Relaxed crystal structures

RbGdO2 (R-3m), relaxed in r2SCAN+rVV10:
{"group": "R-3m", "cell": {"a": 3.527, "c": 19.45}, "sites": [["Rb", "3a", 0, 0, 0], ["Gd", "3b", 0, 0, 0.5], ["O", "6c", 0, 0, 0.2264]]}

Rb2GdYO4 (P2/m), relaxed in r2SCAN+rVV10:
{"group": "P2/m", "cell": {"a": 6.06, "b": 3.498, "c": 6.785, "beta": 107.31}, "sites": [["Gd", "1a", 0, 0, 0], ["Y", "1e", 0.5, 0.5, 0], ["Rb", "1g", 0.5, 0, 0.5], ["Rb", "1f", 0, 0.5, 0.5], ["O", "2m", 0.7225, 0, 0.1775], ["O", "2n", 0.2297, 0.5, 0.1785]]}

Rb2NaGdH6 (Fm-3m), relaxed in r2SCAN+rVV10:
{"group": "Fm-3m", "cell": {"a": 9.025}, "sites": [["Gd", "4a", 0, 0, 0], ["Na", "4b", 0.5, 0.5, 0.5], ["Rb", "8c", 0.25, 0.25, 0.25], ["H", "24e", 0.2433, 0, 0]]}

Rb2GdThO3N (Pm), relaxed in r2SCAN+rVV10:
{"group": "Pm", "cell": {"a": 6.259, "b": 3.641, "c": 6.891, "beta": 107.77}, "sites": [["Gd", "1a", 0, 0, 0], ["Th", "1b", 0.5091, 0.5, -0.0021], ["Rb", "1a", 0.503, 0, 0.4951], ["Rb", "1b", 0.0066, 0.5, 0.4988], ["N", "1a", 0.7253, 0, 0.1628], ["O", "1a", 0.2765, 0, 0.8158], ["O", "1b", 0.2298, 0.5, 0.1692], ["O", "1b", 0.7813, 0.5, 0.8166]]}

Rb4SrGd2ThO8 (C2/m), relaxed in r2SCAN+rVV10:
{"group": "C2/m", "cell": {"a": 12.534, "b": 7.209, "c": 6.803, "beta": 107.97}, "sites": [["Th", "2a", 0, 0, 0], ["Sr", "2b", 0, 0.5, 0], ["Gd", "4e", 0.25, 0.25, 0], ["Rb", "4i", 0.2534, 0, 0.5049], ["Rb", "4h", 0, 0.2567, 0.5], ["O", "4i", 0.8654, 0, 0.1821], ["O", "4i", 0.3531, 0, 0.1805], ["O", "8j", 0.1181, 0.2323, 0.1821]]}

Rb2GdLuO4 (P2/m), relaxed in r2SCAN+rVV10:
{"group": "P2/m", "cell": {"a": 5.988, "b": 3.455, "c": 6.77, "beta": 107.14}, "sites": [["Gd", "1a", 0, 0, 0], ["Lu", "1e", 0.5, 0.5, 0], ["Rb", "1g", 0.5, 0, 0.5], ["Rb", "1f", 0, 0.5, 0.5], ["O", "2m", 0.7178, 0, 0.1763], ["O", "2n", 0.2344, 0.5, 0.1777]]}

Rb3BaGd2Lu2O7N (Cm), relaxed in r2SCAN+rVV10:
{"group": "Cm", "cell": {"a": 12.047, "b": 6.97, "c": 6.696, "beta": 107.5}, "sites": [["Lu", "2a", -0.0012, 0, 0.0127], ["Lu", "2a", 0.5, 0, 0], ["Gd", "4b", 0.2519, 0.2523, 0.0046], ["Ba", "2a", 0.7544, 0, 0.4895], ["Rb", "2a", 0.2516, 0, 0.5025], ["Rb", "4b", 0.0054, 0.2542, 0.5084], ["N", "2a", 0.86, 0, 0.1995], ["O", "2a", 0.3699, 0, 0.1743], ["O", "2a", 0.1286, 0, 0.8317], ["O", "2a", 0.633, 0, 0.8178], ["O", "4b", 0.111, 0.2604, 0.1887], ["O", "4b", 0.8895, 0.2431, 0.8176]]}

Rb3Gd2ScO6 (C2/m), relaxed in r2SCAN+rVV10:
{"group": "C2/m", "cell": {"a": 5.941, "b": 10.289, "c": 6.748, "beta": 107.05}, "sites": [["Sc", "2a", 0, 0, 0], ["Gd", "4g", 0, 0.3333, 0], ["Rb", "2d", 0, 0.5, 0.5], ["Rb", "4h", 0, 0.1654, 0.5], ["O", "4i", 0.7438, 0, 0.1757], ["O", "8j", 0.2157, 0.1573, 0.1753]]}

Rb2GdScO4 (P2/m), relaxed in r2SCAN+rVV10:
{"group": "P2/m", "cell": {"a": 5.862, "b": 3.386, "c": 6.722, "beta": 106.84}, "sites": [["Gd", "1a", 0, 0, 0], ["Sc", "1e", 0.5, 0.5, 0], ["Rb", "1g", 0.5, 0, 0.5], ["Rb", "1f", 0, 0.5, 0.5], ["O", "2m", 0.7095, 0, 0.1722], ["O", "2n", 0.2437, 0.5, 0.1752]]}

Rb2GdScO4 (P2/c), relaxed in r2SCAN+rVV10:
{"group": "P2/c", "cell": {"a": 6.732, "b": 6.78, "c": 5.843, "beta": 106.99}, "sites": [["Gd", "2e", 0, 0.1312, 0.25], ["Sc", "2e", 0, 0.6212, 0.25], ["Rb", "2f", 0.5, 0.8715, 0.25], ["Rb", "2f", 0.5, 0.3796, 0.25], ["O", "4g", 0.1773, 0.14, 0.9634], ["O", "4g", 0.17, 0.6125, 0.9845]]}

Rb5Gd2Sc3O10 (C2/m), relaxed in r2SCAN+rVV10:
{"group": "C2/m", "cell": {"a": 5.812, "b": 16.756, "c": 6.709, "beta": 106.74}, "sites": [["Sc", "2a", 0, 0, 0], ["Sc", "4g", 0, 0.1995, 0], ["Gd", "4g", 0, 0.3973, 0], ["Rb", "2d", 0, 0.5, 0.5], ["Rb", "4h", 0, 0.1013, 0.5], ["Rb", "4h", 0, 0.2999, 0.5], ["O", "4i", 0.7417, 0, 0.1775], ["O", "8j", 0.7335, 0.207, 0.1714], ["O", "8j", 0.7071, 0.4003, 0.1715]]}

Rb5Gd2Sc3O10 (Cmcm), relaxed in r2SCAN+rVV10:
{"group": "Cmcm", "cell": {"a": 16.75, "b": 5.809, "c": 12.829}, "sites": [["Sc", "4a", 0, 0, 0], ["Sc", "8e", 0.1996, 0, 0], ["Gd", "8e", 0.3973, 0, 0], ["Rb", "4c", 0, 0.327, 0.25], ["Rb", "8g", 0.2, 0.3348, 0.25], ["Rb", "8g", 0.3985, 0.335, 0.25], ["O", "8f", 0, 0.6827, 0.0888], ["O", "16h", 0.2071, 0.6767, 0.0858], ["O", "16h", 0.4003, 0.6499, 0.086]]}

Rb5Gd2Sc3O10 (P2/c), relaxed in r2SCAN+rVV10:
{"group": "P2/c", "cell": {"a": 6.712, "b": 16.782, "c": 5.802, "beta": 106.81}, "sites": [["Gd", "2e", 0, 0.0534, 0.25], ["Sc", "2e", 0, 0.2523, 0.25], ["Sc", "2e", 0, 0.4503, 0.25], ["Gd", "2e", 0, 0.6485, 0.25], ["Sc", "2e", 0, 0.8465, 0.25], ["Rb", "2f", 0.5, 0.948, 0.25], ["Rb", "2f", 0.5, 0.749, 0.25], ["Rb", "2f", 0.5, 0.5496, 0.25], ["Rb", "2f", 0.5, 0.351, 0.25], ["Rb", "2f", 0.5, 0.1529, 0.25], ["O", "4g", 0.1776, 0.0563, 0.9631], ["O", "4g", 0.1708, 0.247, 0.9834], ["O", "4g", 0.1719, 0.4563, 0.9838], ["O", "4g", 0.1713, 0.649, 0.9549], ["O", "4g", 0.1714, 0.8424, 0.9845]]}
